Relaxed structures from a DFT study of Be on Ga's site at the antiphase boundary on (110) in GaAs (F-43m); after sliding sideways from the ideal structure

They can include metastable forms, forms that only their symmetry keeps from distorting, and reference structures, such as a clean host or a free molecule. Many lattices were held, and may come from another functional. Learned potentials proposed many of the starting structures, and made any amorphous part.

A periodic cell with the fault and a point defect at one site (108 As, 1 Be and 107 Ga atoms, charge -1), relaxed in r2SCAN:
216
Lattice="0 11.3437 0 -12.0318 0 0 0 0 36.1827" pbc="T T T"
Ga -10.027 2.994 0.966
Ga -6.016 2.993 0.967
Ga -2.005 2.994 0.966
As -8.022 4.413 0.953
As -4.011 4.413 0.953
As 0 4.415 0.954
Ga -10.027 8.666 0.966
Ga -6.016 8.666 0.967
Ga -2.005 8.666 0.966
As -8.022 10.085 0.953
As -4.011 10.085 0.953
As 0 10.086 0.953
Ga -8.022 0.157 2.958
Ga -4.01 0.157 2.958
Ga 0 0.158 2.957
As -10.027 1.578 2.982
As -6.016 1.577 2.982
As -2.005 1.578 2.982
Ga -8.022 5.829 2.957
Ga -4.011 5.829 2.957
Ga 0 5.83 2.96
As -10.027 7.25 2.982
As -6.016 7.249 2.982
As -2.006 7.25 2.982
Ga -10.027 3.017 4.99
Ga -6.016 3.016 4.989
Ga -2.005 3.017 4.99
As -8.021 4.43 4.962
As -4.011 4.43 4.962
As 0 4.431 4.966
Ga -10.027 8.688 4.99
Ga -6.016 8.688 4.989
Ga -2.005 8.688 4.99
As -8.022 10.102 4.962
As -4.011 10.102 4.962
As 0 10.102 4.962
As -10.027 1.501 6.958
As -6.016 1.499 6.957
As -2.005 1.501 6.958
As -10.027 7.17 6.957
As -6.016 7.171 6.957
As -2.005 7.17 6.957
Ga -8.022 0.042 7.067
Ga -4.01 0.042 7.067
Ga 0 0.041 7.067
Ga -8.021 5.712 7.067
Ga -4.011 5.712 7.067
Ga 0 5.711 7.074
Ga -8.02 4.215 8.964
Ga -4.012 4.215 8.964
Ga 0 4.217 8.976
Ga -8.023 9.888 8.964
Ga -4.009 9.887 8.963
Ga 0 9.887 8.962
As -10.026 2.758 9.066
As -6.016 2.755 9.065
As -2.006 2.758 9.065
As -10.027 8.429 9.063
As -6.016 8.431 9.062
As -2.005 8.429 9.062
Ga -10.028 1.241 11.046
Ga -6.016 1.231 11.042
Ga -2.003 1.241 11.045
Ga -10.031 6.909 11.041
Ga -6.016 6.912 11.04
Ga -2 6.909 11.04
As -8.021 5.5 11.057
As -4.01 5.5 11.057
As 0 5.493 11.075
As -8.026 11.166 11.061
As -4.006 11.166 11.061
As 0 11.169 11.056
As -10.034 2.68 13.038
As -6.016 2.676 13.031
As -1.997 2.68 13.037
As -10.034 8.336 13.044
As -1.997 8.336 13.043
As -6.016 8.355 13.036
Ga -8.026 4.091 13.065
Ga -4.005 4.091 13.065
Ga 0 4.12 13.116
Ga -8.033 9.763 13.073
Ga -3.998 9.763 13.073
Ga 0 9.765 13.066
Ga -6.015 1.249 15.049
Ga -6.016 6.914 15.042
Ga -10.037 1.294 15.088
Ga -1.993 1.294 15.087
As -8.028 5.51 15.056
As -4.003 5.51 15.056
Ga -10.074 6.883 15.051
Ga -1.957 6.883 15.05
As -8.036 11.197 15.057
As -3.995 11.197 15.057
As 0.001 11.194 15.051
As 0 5.42 15.18
As -6.016 2.685 17.042
As -10.154 2.77 17.041
As -1.879 2.77 17.041
Ga -8.067 4.058 17.042
Ga -3.964 4.058 17.042
Be -0.002 4.09 17.042
As -10.031 8.336 17.043
As -6.016 8.348 17.042
As -2.001 8.336 17.043
Ga -8.029 9.757 17.043
Ga -4.002 9.757 17.042
Ga 0 9.761 17.042
As 0 5.419 18.903
Ga -6.016 1.25 19.035
Ga -10.038 1.294 18.995
Ga -1.994 1.294 18.995
As -8.028 5.51 19.028
As -4.003 5.51 19.027
Ga -10.074 6.883 19.034
Ga -6.016 6.914 19.041
Ga -1.957 6.882 19.034
As -8.036 11.198 19.027
As -3.995 11.197 19.027
As 0 11.194 19.032
As -10.034 2.681 21.046
As -1.997 2.681 21.046
Ga -8.026 4.091 21.019
Ga -4.006 4.091 21.019
Ga 0 4.121 20.968
As -10.034 8.336 21.04
As -1.998 8.336 21.04
As -6.016 8.355 21.047
Ga -8.033 9.763 21.011
Ga -3.999 9.763 21.011
Ga 0 9.766 21.016
As -6.016 2.676 21.053
Ga -10.028 1.242 23.037
Ga -6.016 1.231 23.043
Ga -2.004 1.242 23.038
As -8.022 5.5 23.027
As -4.011 5.5 23.027
As 0 5.494 23.009
Ga -10.031 6.91 23.043
Ga -6.016 6.912 23.044
Ga -2.001 6.91 23.043
As -8.026 11.166 23.023
As -4.006 11.166 23.023
As 0 11.17 23.026
As -10.027 2.759 25.018
As -6.016 2.755 25.019
As -2.006 2.758 25.018
As -10.028 8.429 25.021
As -6.016 8.432 25.022
As -2.005 8.429 25.021
Ga -8.021 4.215 25.12
Ga -4.012 4.215 25.12
Ga 0 4.218 25.109
Ga -8.023 9.888 25.121
Ga -4.009 9.888 25.121
Ga 0 9.888 25.121
Ga -8.022 0.042 27.017
Ga -4.01 0.042 27.016
Ga 0 0.042 27.017
Ga -8.021 5.713 27.017
Ga -4.011 5.713 27.017
Ga 0 5.712 27.01
As -10.027 1.502 27.125
As -6.016 1.5 27.127
As -2.005 1.502 27.125
As -10.027 7.171 27.127
As -6.016 7.172 27.127
As -2.005 7.171 27.127
Ga -10.027 3.018 29.094
Ga -6.016 3.017 29.095
Ga -2.006 3.018 29.094
As -8.021 4.431 29.122
As -4.011 4.431 29.122
As 0 4.431 29.118
Ga -10.027 8.689 29.095
Ga -6.016 8.689 29.095
Ga -2.005 8.689 29.095
As -8.022 10.102 29.122
As -4.011 10.102 29.122
As 0 10.103 29.122
Ga -8.022 0.158 31.126
Ga -4.011 0.158 31.126
Ga 0 0.159 31.126
As -10.027 1.579 31.101
As -6.016 1.578 31.102
As -2.006 1.579 31.101
Ga -8.022 5.83 31.126
Ga -4.011 5.83 31.126
Ga 0 5.83 31.124
As -10.027 7.25 31.102
As -6.016 7.25 31.102
As -2.006 7.25 31.102
Ga -10.027 2.995 33.117
Ga -6.016 2.993 33.117
Ga -2.006 2.995 33.117
As -8.021 4.414 33.13
As -4.011 4.414 33.13
As 0 4.415 33.129
Ga -10.027 8.666 33.117
Ga -6.016 8.666 33.117
Ga -2.006 8.666 33.117
As -8.021 10.086 33.13
As -4.011 10.086 33.13
As 0 10.086 33.13
Ga -8.022 0.158 35.133
Ga -4.01 0.158 35.133
Ga 0 0.159 35.133
As -10.027 1.579 35.133
As -6.016 1.578 35.133
As -2.006 1.579 35.133
Ga -8.022 5.829 35.133
Ga -4.011 5.829 35.133
Ga 0 5.83 35.133
As -10.027 7.25 35.133
As -6.016 7.25 35.133
As -2.006 7.25 35.133
